Relaxed structures: P42/mnm MgF2(100) on P4/nmm LaSF(001)

7 cells of MgF2(100) on 6 of LaSF(001), with [01-1] along [110]; the film is strained by +4.5% and −3.6% in the plane and −0.8% along its normal. The learned potential PET-MAD placed the film on the substrate, for up to three pairs of terminations. DFT then relaxed up to 6 Å on each side of the interface, with the rest of the substrate held and the rest of the film rigid, and the same atoms of each slab alone.

The interface (148 F, 36 La, 56 Mg and 36 S atoms), relaxed in r2SCAN+rVV10:
276
Lattice="4.0386 4.0386 0 -12.1158 12.1158 0 0 0 51.84" pbc="T T F"
S -2.017 4.04 6.712
S 2.022 4.04 6.712
S -6.056 8.078 6.712
S -2.017 8.078 6.712
S -10.094 12.117 6.712
S -6.056 12.117 6.712
La 0.004 2.014 7.607
La -4.034 6.053 7.607
La 0.004 6.053 7.607
La -8.073 10.092 7.607
La -4.034 10.092 7.607
La -8.073 14.13 7.607
F -4.033 4.034 9.225
F 0.006 4.034 9.225
F -2.017 6.054 9.223
F 2.022 6.054 9.223
F -8.072 8.072 9.225
F -4.033 8.072 9.225
F -6.055 10.093 9.223
F -2.017 10.093 9.223
F -12.11 12.111 9.225
F -8.072 12.111 9.225
F -10.094 14.131 9.223
F -6.055 14.131 9.223
La -2.017 4.037 10.829
La 2.022 4.037 10.829
La -6.056 8.076 10.829
La -2.017 8.076 10.829
La -10.094 12.114 10.829
La -6.056 12.114 10.829
S 0 2.019 11.652
S -4.039 6.058 11.652
S 0 6.058 11.652
S -8.077 10.097 11.652
S -4.039 10.097 11.652
S -8.077 14.135 11.652
S -2.019 4.039 13.758
S 2.019 4.039 13.758
S -6.058 8.077 13.758
S -2.019 8.077 13.758
S -10.097 12.116 13.758
S -6.058 12.116 13.758
La 0 2.019 14.58
La -4.039 6.058 14.58
La 0 6.058 14.58
La -8.077 10.097 14.58
La -4.039 10.097 14.58
La -8.077 14.135 14.58
F 0 0 16.171
F -2.019 2.019 16.171
F 2.019 2.019 16.171
F -4.039 4.039 16.171
F 0 4.039 16.171
F -6.058 6.058 16.171
F -2.019 6.058 16.171
F -8.077 8.077 16.171
F -4.039 8.077 16.171
F -10.096 10.096 16.171
F -6.058 10.097 16.171
F -8.077 12.116 16.171
La -2.019 4.039 17.762
La 2.019 4.039 17.762
La -6.058 8.077 17.762
La -2.019 8.077 17.762
La -10.097 12.116 17.762
La -6.058 12.116 17.762
S 0 2.019 18.585
S -4.039 6.058 18.585
S 0 6.058 18.585
S -8.077 10.097 18.585
S -4.039 10.097 18.585
S -8.077 14.135 18.585
S -2.019 4.039 20.69
S 2.019 4.039 20.69
S -6.058 8.077 20.69
S -2.019 8.077 20.69
S -10.097 12.116 20.69
S -6.058 12.116 20.69
La 0 1.978 21.509
La -4.04 6.079 21.495
La -0.027 6.064 21.466
La -8.075 10.109 21.54
La -4.007 10.128 21.547
La -8.077 14.104 21.536
F -0.037 4.051 23.015
F 1.924 6.045 22.999
F -4.051 4.091 23.125
F -2.079 6.08 23.117
F -8.051 8.127 23.083
F -5.987 10.107 23.149
F -8.072 12.073 23.149
F -10.114 14.062 23.07
F -8.067 16.069 23.08
F -5.931 6.106 23.164
F -3.991 8.087 23.202
F -10.079 10.117 23.185
La 1.954 3.996 24.528
La -2.025 3.997 24.577
La -6.034 12.145 24.69
La -1.948 8.078 24.75
La -5.909 8.16 24.817
La -10.193 12.097 24.895
S -0.161 1.97 25.333
S -0.074 6.008 25.545
S -3.829 10.299 25.501
S -7.91 10.027 25.629
S -8.191 14.077 25.588
S -3.964 6.007 25.928
F -2.185 3.619 26.944
F 1.658 4.21 26.931
F -2.121 8.106 27.008
F -5.727 11.941 27.157
F -5.242 8.643 27.263
F -10.02 10.918 27.274
F -10.466 13.441 27.376
Mg 1.549 5.918 27.916
Mg -4.537 10.496 27.906
Mg -3.702 7.706 28.03
Mg -8.92 9.459 27.985
Mg -3.147 4.772 28.115
Mg 2.133 2.964 28.231
Mg -9.417 12.296 28.405
F -7.715 8.117 28.793
F -2.57 6.369 28.987
F -3.233 9.383 28.965
F -8.151 11.021 29.008
F 2.717 4.711 29.05
F -8.707 13.956 29.114
F 0.017 5.485 29.24
F -2.133 3.431 29.258
F -0.587 8.408 29.314
F -5.094 7.197 29.409
F -5.712 10.157 29.433
F 0.642 2.678 29.464
F -6.181 13.089 29.516
F -10.815 11.916 29.653
Mg -1.091 6.773 30.312
Mg -6.331 8.481 30.262
Mg -1.763 9.654 30.319
Mg 0.026 1.028 30.436
Mg -0.568 3.901 30.379
Mg -6.816 11.396 30.404
Mg -7.382 14.283 30.482
F -1.69 5.179 31.31
F -2.306 8.002 31.254
F -7.502 9.723 31.269
F -2.907 10.921 31.264
F -8.062 12.612 31.307
F -8.641 15.518 31.341
F -1.097 2.272 31.384
F 0.889 4.291 31.707
F -4.337 5.977 31.724
F 0.31 7.156 31.699
F -4.902 8.88 31.716
F -10.081 10.617 31.811
F -5.477 11.772 31.774
F -10.652 13.517 31.757
Mg 2.072 3.032 32.67
Mg -3.121 4.763 32.67
Mg 1.495 5.917 32.67
Mg -3.698 7.648 32.67
Mg -8.89 9.379 32.67
Mg -4.274 10.532 32.67
Mg -9.467 12.263 32.67
F -1.915 3.523 33.579
F 2.7 4.677 33.579
F -2.492 6.408 33.579
F -7.684 8.139 33.579
F -3.069 9.293 33.579
F -8.261 11.024 33.579
F -8.838 13.908 33.579
F 0.681 2.658 34.036
F 0.104 5.542 34.036
F -5.088 7.273 34.036
F -0.473 8.427 34.036
F -5.665 10.158 34.036
F -10.858 11.889 34.036
F -6.242 13.042 34.036
Mg 0.053 1.012 34.945
Mg -0.524 3.897 34.945
Mg -1.101 6.782 34.945
Mg -6.293 8.512 34.945
Mg -1.678 9.666 34.945
Mg -6.87 11.397 34.945
Mg -7.447 14.282 34.945
F -1.152 2.25 35.855
F -1.729 5.135 35.855
F -2.306 8.02 35.855
F -7.498 9.751 35.855
F -2.882 10.904 35.855
F -8.075 12.635 35.855
F -8.652 15.52 35.855
F 0.865 4.271 36.314
F -4.328 6.002 36.314
F 0.288 7.156 36.314
F -4.905 8.886 36.314
F -10.097 10.617 36.314
F -5.481 11.771 36.314
F -10.674 13.502 36.314
Mg 2.072 3.032 37.222
Mg -3.121 4.763 37.222
Mg 1.495 5.917 37.222
Mg -3.698 7.648 37.222
Mg -8.89 9.379 37.222
Mg -4.274 10.532 37.222
Mg -9.467 12.263 37.222
F -1.915 3.523 38.13
F 2.7 4.677 38.13
F -2.492 6.408 38.13
F -7.684 8.139 38.13
F -3.069 9.293 38.13
F -8.261 11.024 38.13
F -8.838 13.908 38.13
F 0.681 2.658 38.587
F 0.104 5.542 38.587
F -5.088 7.273 38.587
F -0.473 8.427 38.587
F -5.665 10.158 38.587
F -10.858 11.889 38.587
F -6.242 13.042 38.587
Mg 0.053 1.012 39.497
Mg -0.524 3.897 39.497
Mg -1.101 6.782 39.497
Mg -6.293 8.512 39.497
Mg -1.678 9.666 39.497
Mg -6.87 11.397 39.497
Mg -7.447 14.282 39.497
F -1.151 2.249 40.414
F -1.728 5.133 40.414
F -2.305 8.018 40.414
F -7.497 9.749 40.414
F -2.882 10.903 40.414
F -8.074 12.634 40.414
F -8.651 15.518 40.414
F 0.86 4.268 40.882
F -4.333 5.998 40.882
F 0.283 7.152 40.882
F -4.91 8.883 40.882
F -10.102 10.614 40.882
F -5.487 11.768 40.882
F -10.679 13.499 40.882
Mg 2.074 3.03 41.787
Mg -3.119 4.761 41.787
Mg 1.497 5.914 41.787
Mg -3.696 7.645 41.787
Mg -8.888 9.376 41.787
Mg -4.273 10.53 41.787
Mg -9.465 12.261 41.787
F -1.893 3.525 42.689
F 2.722 4.679 42.689
F -2.47 6.41 42.689
F -7.663 8.141 42.689
F -3.047 9.294 42.689
F -8.24 11.025 42.689
F -8.817 13.91 42.689
F 0.77 2.687 43.236
F 0.193 5.572 43.236
F -4.999 7.303 43.236
F -0.384 8.456 43.236
F -5.576 10.187 43.236
F -10.769 11.918 43.236
F -6.153 13.072 43.236
Mg -0.004 1.012 44.09
Mg -0.581 3.897 44.09
Mg -1.158 6.782 44.09
Mg -6.35 8.512 44.09
Mg -1.735 9.666 44.09
Mg -6.927 11.397 44.09
Mg -7.504 14.282 44.09
F -0.86 2.336 45.11
F -1.437 5.221 45.11
F -6.63 6.952 45.11
F -2.014 8.106 45.11
F -7.207 9.836 45.11
F -7.784 12.721 45.11
F -8.361 15.606 45.11

The strained slab of P42/mnm MgF2(100) alone (112 F and 56 Mg atoms), relaxed in r2SCAN+rVV10:
168
Lattice="4.0386 4.0386 0 -12.1158 12.1158 0 0 0 32" pbc="T T F"
F 1.151 4.352 6.995
F -4.042 6.082 6.995
F 0.572 7.236 6.996
F -4.62 8.967 6.996
F -9.813 10.698 6.996
F -5.195 11.852 6.995
F -10.388 13.583 6.995
Mg 2.022 3.03 7.995
Mg -3.171 4.76 7.995
Mg 1.444 5.914 7.995
Mg -3.748 7.645 7.995
Mg -8.94 9.376 7.995
Mg -4.325 10.53 7.995
Mg -9.518 12.261 7.995
F -1.818 3.551 8.848
F 2.797 4.705 8.85
F -2.396 6.436 8.85
F -7.589 8.167 8.85
F -2.972 9.321 8.849
F -8.164 11.052 8.848
F -8.742 13.936 8.85
F 0.713 2.661 9.402
F 0.136 5.546 9.403
F -5.057 7.277 9.403
F -0.441 8.431 9.403
F -5.633 10.162 9.403
F -10.825 11.893 9.403
F -6.21 13.046 9.403
Mg 0.061 1.012 10.293
Mg -0.516 3.897 10.293
Mg -1.093 6.781 10.293
Mg -6.286 8.512 10.293
Mg -1.67 9.666 10.293
Mg -6.862 11.397 10.293
Mg -7.439 14.282 10.293
F -1.153 2.25 11.204
F -1.729 5.134 11.204
F -2.306 8.019 11.204
F -7.499 9.75 11.204
F -2.883 10.903 11.205
F -8.076 12.634 11.204
F -8.652 15.519 11.205
F 0.871 4.269 11.675
F -4.321 6 11.676
F 0.294 7.153 11.676
F -4.898 8.884 11.676
F -10.091 10.615 11.676
F -5.475 11.769 11.676
F -10.668 13.5 11.676
Mg 2.077 3.031 12.59
Mg -3.116 4.762 12.59
Mg 1.5 5.916 12.59
Mg -3.693 7.647 12.59
Mg -8.885 9.378 12.59
Mg -4.269 10.531 12.59
Mg -9.462 12.262 12.59
F -1.91 3.523 13.499
F 2.705 4.676 13.499
F -2.487 6.407 13.499
F -7.679 8.138 13.499
F -3.064 9.292 13.499
F -8.256 11.023 13.499
F -8.833 13.907 13.499
F 0.686 2.657 13.956
F 0.109 5.541 13.956
F -5.083 7.272 13.956
F -0.468 8.426 13.956
F -5.66 10.157 13.956
F -10.853 11.888 13.956
F -6.237 13.041 13.956
Mg 0.058 1.011 14.865
Mg -0.519 3.896 14.865
Mg -1.096 6.781 14.865
Mg -6.288 8.511 14.865
Mg -1.673 9.665 14.865
Mg -6.865 11.396 14.865
Mg -7.442 14.281 14.865
F -1.147 2.249 15.775
F -1.724 5.134 15.775
F -2.3 8.019 15.775
F -7.493 9.75 15.775
F -2.877 10.903 15.775
F -8.07 12.634 15.775
F -8.647 15.519 15.775
F 0.87 4.27 16.234
F -4.322 6.001 16.234
F 0.293 7.155 16.234
F -4.899 8.886 16.234
F -10.092 10.616 16.234
F -5.476 11.77 16.234
F -10.669 13.501 16.234
Mg 2.077 3.031 17.142
Mg -3.116 4.762 17.142
Mg 1.5 5.916 17.142
Mg -3.693 7.647 17.142
Mg -8.885 9.378 17.142
Mg -4.269 10.531 17.142
Mg -9.462 12.262 17.142
F -1.91 3.523 18.05
F 2.705 4.676 18.05
F -2.487 6.407 18.05
F -7.679 8.138 18.05
F -3.064 9.292 18.05
F -8.256 11.023 18.05
F -8.833 13.907 18.05
F 0.686 2.657 18.507
F 0.109 5.541 18.507
F -5.083 7.272 18.507
F -0.468 8.426 18.507
F -5.66 10.157 18.507
F -10.853 11.888 18.507
F -6.237 13.041 18.507
Mg 0.058 1.011 19.417
Mg -0.519 3.896 19.417
Mg -1.096 6.781 19.417
Mg -6.288 8.511 19.417
Mg -1.673 9.665 19.417
Mg -6.865 11.396 19.417
Mg -7.442 14.281 19.417
F -1.146 2.248 20.334
F -1.723 5.133 20.334
F -2.3 8.017 20.334
F -7.492 9.748 20.334
F -2.877 10.902 20.334
F -8.069 12.633 20.334
F -8.646 15.518 20.334
F 0.865 4.267 20.802
F -4.328 5.997 20.802
F 0.288 7.151 20.802
F -4.905 8.882 20.802
F -10.097 10.613 20.802
F -5.482 11.767 20.802
F -10.674 13.498 20.802
Mg 2.079 3.029 21.707
Mg -3.114 4.76 21.707
Mg 1.502 5.913 21.707
Mg -3.691 7.644 21.707
Mg -8.883 9.375 21.707
Mg -4.268 10.529 21.707
Mg -9.46 12.26 21.707
F -1.888 3.524 22.609
F 2.727 4.678 22.609
F -2.465 6.409 22.609
F -7.658 8.14 22.609
F -3.042 9.294 22.609
F -8.235 11.024 22.609
F -8.812 13.909 22.609
F 0.775 2.686 23.156
F -4.417 4.417 23.156
F 0.198 5.571 23.156
F -4.994 7.302 23.156
F -5.571 10.186 23.156
F -10.764 11.917 23.156
F -6.148 13.071 23.156
Mg 0.001 1.011 24.01
Mg -0.576 3.896 24.01
Mg -1.153 6.781 24.01
Mg -6.345 8.512 24.01
Mg -1.73 9.665 24.01
Mg -6.922 11.396 24.01
Mg -7.499 14.281 24.01
F -0.855 2.335 25.03
F -1.432 5.22 25.03
F -6.625 6.951 25.03
F -2.009 8.105 25.03
F -7.202 9.836 25.03
F -7.779 12.72 25.03
F -8.355 15.605 25.03
